Relaxed structures from a DFT study of a free-standing (010) film of 8 cation layers cut from antipolar orthorhombic (Pbca) HfO2; indexed on a 10.0 × 5.2 × 5.0 Å cell, bare

They can include metastable forms, forms that only their symmetry keeps from distorting, and reference structures, such as a clean host or a free molecule. Many lattices were held, and may come from another functional. Learned potentials proposed many of the starting structures, and made any amorphous part.

A film (32 Hf and 64 O atoms), relaxed in r2SCAN+rVV10:
96
Lattice="5.0416 0 0 0 9.9764 0 0 0 34.4" pbc="T T F"
O 2.652 0.001 7.006
O 4.9 4.989 7.007
O 2.193 2.837 7.285
O 0.318 7.825 7.286
Hf 3.763 3.788 8.035
Hf 3.789 8.777 8.035
Hf 1.556 1.223 8.201
Hf 0.955 6.211 8.201
O 4.66 2.098 8.619
O 2.893 7.087 8.619
O 2.415 4.816 9.333
O 0.096 9.804 9.334
O 4.948 4.799 9.505
O 2.605 9.788 9.505
O 2.101 2.207 9.962
O 0.412 7.194 9.963
Hf 3.88 1.151 10.479
Hf 3.674 6.14 10.478
Hf 1.222 3.856 10.848
Hf 1.29 8.844 10.848
O 4.451 2.895 11.345
O 3.103 7.883 11.346
O 0.059 0.231 11.9
O 2.453 5.219 11.899
O 2.587 0.276 12.074
O 4.967 5.264 12.074
O 1.879 2.909 12.627
O 0.634 7.897 12.627
Hf 3.751 3.844 13.107
Hf 3.804 8.832 13.108
Hf 1.265 1.163 13.475
Hf 1.248 6.151 13.475
O 4.406 2.104 13.938
O 3.148 7.092 13.938
O 5.039 4.76 14.549
O 2.516 9.749 14.55
O 2.518 4.768 14.639
O 5.037 9.756 14.639
O 1.883 2.104 15.244
O 0.63 7.092 15.244
Hf 3.766 1.158 15.71
Hf 3.789 6.147 15.71
Hf 1.228 3.847 16.079
Hf 1.285 8.836 16.079
O 4.391 2.907 16.549
O 3.164 7.895 16.55
O 0.017 0.243 17.134
O 2.496 5.231 17.134
O 2.538 0.243 17.266
O 5.017 5.231 17.266
O 1.87 2.907 17.851
O 0.643 7.895 17.85
Hf 3.749 3.848 18.321
Hf 3.806 8.836 18.321
Hf 1.246 1.159 18.69
Hf 1.268 6.147 18.69
O 4.405 2.104 19.156
O 3.151 7.092 19.156
O 5.039 4.768 19.761
O 2.517 9.757 19.761
O 2.518 4.761 19.85
O 5.038 9.749 19.85
O 1.886 2.104 20.462
O 0.628 7.092 20.462
Hf 3.787 1.163 20.925
Hf 3.769 6.151 20.925
Hf 1.231 3.844 21.292
Hf 1.284 8.832 21.292
O 4.401 2.909 21.773
O 3.155 7.897 21.773
O 0.067 0.276 22.326
O 2.447 5.264 22.326
O 2.581 0.231 22.5
O 4.975 5.22 22.501
O 1.931 2.895 23.055
O 0.584 7.883 23.054
Hf 3.744 3.856 23.552
Hf 3.813 8.844 23.551
Hf 1.36 1.152 23.921
Hf 1.155 6.14 23.921
O 4.623 2.207 24.437
O 2.934 7.195 24.437
O 2.429 4.8 24.895
O 0.086 9.788 24.895
O 4.938 4.816 25.067
O 2.619 9.804 25.066
O 2.141 2.098 25.781
O 0.374 7.087 25.781
Hf 4.079 1.224 26.199
Hf 3.478 6.212 26.199
Hf 1.245 3.789 26.365
Hf 1.271 8.777 26.365
O 4.715 2.838 27.114
O 2.842 7.827 27.114
O 0.134 0.002 27.393
O 2.383 4.99 27.394

A film (32 Hf and 64 O atoms), relaxed in r2SCAN+rVV10:
96
Lattice="5.0416 0 0 0 9.9764 0 0 0 34.3" pbc="T T F"
O 2.413 2.126 7.049
O 2.459 4.865 6.979
O 0.106 7.114 7.049
O 0.058 9.853 6.98
Hf 1.208 1.008 8.06
Hf 1.311 5.996 8.06
Hf 3.256 3.496 8.165
Hf 4.304 8.484 8.166
O 4.706 2.15 8.747
O 2.855 7.138 8.747
O 4.922 4.786 9.137
O 2.638 9.775 9.137
O 2.386 4.812 9.552
O 0.133 9.8 9.553
O 2.171 2.329 9.733
O 0.347 7.318 9.733
Hf 3.807 1.124 10.386
Hf 3.753 6.112 10.386
Hf 1.16 3.817 10.837
Hf 1.359 8.805 10.838
O 4.405 2.87 11.315
O 3.156 7.858 11.316
O 0.03 0.22 11.929
O 2.548 0.257 11.946
O 2.489 5.208 11.929
O 5.013 5.245 11.946
O 1.866 2.866 12.54
O 0.652 7.854 12.54
Hf 3.742 3.842 13.048
Hf 3.819 8.831 13.048
Hf 1.228 1.141 13.42
Hf 1.291 6.129 13.42
O 4.388 2.093 13.901
O 3.173 7.081 13.901
O 0.011 4.754 14.459
O 2.508 9.742 14.459
O 2.531 4.745 14.613
O 5.03 9.733 14.613
O 1.866 2.09 15.193
O 0.653 7.078 15.193
Hf 3.754 1.152 15.66
Hf 3.807 6.14 15.66
Hf 1.232 3.837 16.033
Hf 1.287 8.825 16.033
O 4.388 2.899 16.499
O 3.173 7.887 16.499
O 0.009 0.233 17.096
O 2.51 5.222 17.096
O 2.53 0.233 17.205
O 5.031 5.221 17.205
O 1.867 2.899 17.801
O 0.652 7.887 17.801
Hf 3.753 3.838 18.268
Hf 3.808 8.826 18.268
Hf 1.233 1.152 18.64
Hf 1.287 6.141 18.64
O 4.388 2.091 19.108
O 3.174 7.079 19.108
O 0.01 4.746 19.687
O 2.51 9.734 19.687
O 2.532 4.755 19.841
O 5.029 9.743 19.841
O 1.867 2.094 20.4
O 0.652 7.082 20.4
Hf 3.75 1.142 20.88
Hf 3.812 6.131 20.88
Hf 1.221 3.844 21.252
Hf 1.298 8.832 21.252
O 4.387 2.867 21.76
O 3.174 7.855 21.76
O 2.551 0.222 22.372
O 0.027 0.259 22.355
O 2.492 5.247 22.355
O 5.01 5.21 22.372
O 1.884 2.873 22.985
O 0.635 7.861 22.985
Hf 3.682 3.82 23.463
Hf 3.88 8.808 23.463
Hf 1.286 1.127 23.914
Hf 1.233 6.115 23.914
O 4.693 2.333 24.568
O 2.868 7.321 24.568
O 4.907 4.815 24.748
O 2.654 9.804 24.748
O 2.402 4.79 25.164
O 0.118 9.779 25.164
O 2.185 2.154 25.553
O 0.335 7.142 25.553
Hf 0.736 3.501 26.135
Hf 1.784 8.489 26.135
Hf 3.729 1.013 26.24
Hf 3.832 6.001 26.24
O 4.933 2.132 27.252
O 4.983 4.872 27.321
O 2.629 7.121 27.252
O 2.577 9.861 27.321

A film (32 Hf and 64 O atoms), relaxed in r2SCAN+rVV10:
96
Lattice="5.0416 0 0 0 9.9764 0 0 0 34.4" pbc="T T F"
O 4.906 4.981 7.02
O 2.657 9.969 7.02
O 2.198 2.828 7.3
O 0.324 7.816 7.3
Hf 3.769 3.779 8.049
Hf 3.794 8.767 8.049
Hf 1.562 1.213 8.215
Hf 0.961 6.202 8.215
O 4.665 2.088 8.633
O 2.899 7.076 8.633
O 2.421 4.806 9.348
O 0.102 9.794 9.347
O 4.954 4.789 9.519
O 2.61 9.777 9.519
O 2.106 2.196 9.977
O 0.417 7.184 9.977
Hf 3.884 1.141 10.493
Hf 3.68 6.129 10.493
Hf 1.227 3.846 10.862
Hf 1.296 8.834 10.862
O 4.456 2.885 11.359
O 3.109 7.873 11.359
O 0.064 0.221 11.913
O 2.459 5.209 11.913
O 2.592 0.265 12.087
O 4.973 5.254 12.087
O 1.884 2.899 12.641
O 0.639 7.887 12.641
Hf 3.756 3.833 13.121
Hf 3.809 8.822 13.121
Hf 1.269 1.153 13.488
Hf 1.254 6.141 13.488
O 4.409 2.093 13.951
O 3.156 7.081 13.951
O 0.004 4.749 14.561
O 2.52 9.737 14.561
O 2.524 4.758 14.655
O 5.041 9.747 14.655
O 1.887 2.093 15.256
O 0.636 7.082 15.256
Hf 3.767 1.147 15.723
Hf 3.798 6.135 15.723
Hf 1.233 3.839 16.092
Hf 1.29 8.827 16.092
O 4.396 2.895 16.563
O 3.169 7.883 16.563
O 0.016 0.228 17.152
O 2.508 5.216 17.152
O 2.538 0.234 17.272
O 5.027 5.222 17.272
O 1.869 2.897 17.864
O 0.654 7.885 17.864
Hf 3.755 3.832 18.33
Hf 3.811 8.82 18.33
Hf 1.239 1.15 18.702
Hf 1.285 6.138 18.702
O 4.391 2.086 19.168
O 3.175 7.074 19.168
O 0.011 4.74 19.751
O 2.513 9.729 19.75
O 2.533 4.751 19.901
O 5.033 9.739 19.901
O 1.872 2.089 20.461
O 0.653 7.078 20.461
Hf 3.753 1.137 20.941
Hf 3.813 6.125 20.941
Hf 1.223 3.839 21.312
Hf 1.301 8.828 21.312
O 4.39 2.862 21.82
O 3.176 7.85 21.82
O 2.554 0.217 22.432
O 0.031 0.254 22.414
O 2.495 5.242 22.414
O 5.013 5.205 22.432
O 1.887 2.868 23.044
O 0.638 7.856 23.044
Hf 3.684 3.814 23.523
Hf 3.883 8.803 23.523
Hf 1.29 1.122 23.974
Hf 1.236 6.11 23.973
O 4.696 2.327 24.627
O 2.872 7.316 24.627
O 4.91 4.81 24.807
O 2.657 9.798 24.807
O 2.405 4.785 25.222
O 0.121 9.773 25.223
O 2.188 2.149 25.612
O 0.338 7.137 25.612
Hf 0.739 3.495 26.194
Hf 1.787 8.483 26.194
Hf 3.732 1.007 26.299
Hf 3.836 5.995 26.299
O 4.937 2.126 27.31
O 2.632 7.115 27.311
O 4.987 4.866 27.38
O 2.581 9.855 27.38
